Relaxed crystal structures

Na2MgPb (P4/nmm), relaxed in r2SCAN:
{"group": "P4/nmm", "origin": 2, "cell": {"a": 5.097, "c": 7.791}, "sites": [["Mg", "2a", 0.75, 0.25, 0], ["Na", "2b", 0.75, 0.25, 0.5], ["Na", "2c", 0.25, 0.25, 0.7576], ["Pb", "2c", 0.25, 0.25, 0.2255]]}

Na2MgPb (Cmcm), relaxed in r2SCAN:
{"group": "Cmcm", "cell": {"a": 9.681, "b": 8.228, "c": 6.045}, "sites": [["Na", "8g", 0.176, 0.3549, 0.25], ["Mg", "4a", 0, 0, 0], ["Pb", "4c", 0, 0.7077, 0.25]]}

Na2Mg3Pb2 (P42/mcm), relaxed in r2SCAN:
{"group": "P4_2/mcm", "cell": {"a": 7.377, "c": 6.601}, "sites": [["Na", "4j", 0.3373, 0.3373, 0.5], ["Mg", "2b", 0, 0, 0.25], ["Mg", "4e", 0, 0.5, 0.25], ["Pb", "4i", 0.2391, 0.2391, 0]]}

Na4Mg4Pb3 (Immm), relaxed in r2SCAN:
{"group": "Immm", "cell": {"a": 5.146, "b": 15.434, "c": 7.045}, "sites": [["Pb", "2a", 0, 0, 0], ["Pb", "4g", 0, 0.3124, 0], ["Na", "4j", 0.5, 0, 0.2791], ["Na", "4h", 0, 0.3379, 0.5], ["Mg", "8l", 0, 0.1536, 0.264]]}

Mg3CdPb2 (P-4m2), relaxed in r2SCAN:
{"group": "P-4m2", "cell": {"a": 4.853, "c": 6.845}, "sites": [["Cd", "1a", 0, 0, 0], ["Mg", "1b", 0.5, 0.5, 0], ["Mg", "1c", 0.5, 0.5, 0.5], ["Mg", "1d", 0, 0, 0.5], ["Pb", "2g", 0, 0.5, 0.2563]]}

CaMgPb (P4/nmm), relaxed in r2SCAN:
{"group": "P4/nmm", "origin": 2, "cell": {"a": 4.657, "c": 7.772}, "sites": [["Mg", "2a", 0.75, 0.25, 0], ["Ca", "2c", 0.25, 0.25, 0.6619], ["Pb", "2c", 0.25, 0.25, 0.2432]]}

Na2Mg3Pb2 (P-42c), relaxed in r2SCAN:
{"group": "P-42c", "cell": {"a": 7.033, "c": 14.55}, "sites": [["Mg", "2a", 0, 0, 0.25], ["Mg", "2b", 0.5, 0, 0.25], ["Mg", "2e", 0, 0, 0], ["Mg", "2f", 0.5, 0.5, 0], ["Mg", "4m", 0, 0.5, 0.9916], ["Pb", "8n", 0.2507, 0.2374, 0.1205], ["Na", "8n", 0.2467, 0.6722, 0.1626]]}

Na2Mg3Pb2 (R-3m), relaxed in r2SCAN:
{"group": "R-3m", "cell": {"a": 4.952, "c": 26.455}, "sites": [["Mg", "3a", 0, 0, 0], ["Mg", "6c", 0, 0, 0.3762], ["Pb", "6c", 0, 0, 0.2586], ["Na", "6c", 0, 0, 0.1305]]}

Na2Mg3Pb2 (C2/m), relaxed in r2SCAN:
{"group": "C2/m", "cell": {"a": 8.314, "b": 5.178, "c": 9.027, "beta": 104.13}, "sites": [["Mg", "2a", 0, 0, 0], ["Mg", "4i", 0.3892, 0, 0.1294], ["Pb", "4i", 0.7623, 0, 0.2229], ["Na", "4i", 0.1466, 0, 0.3926]]}
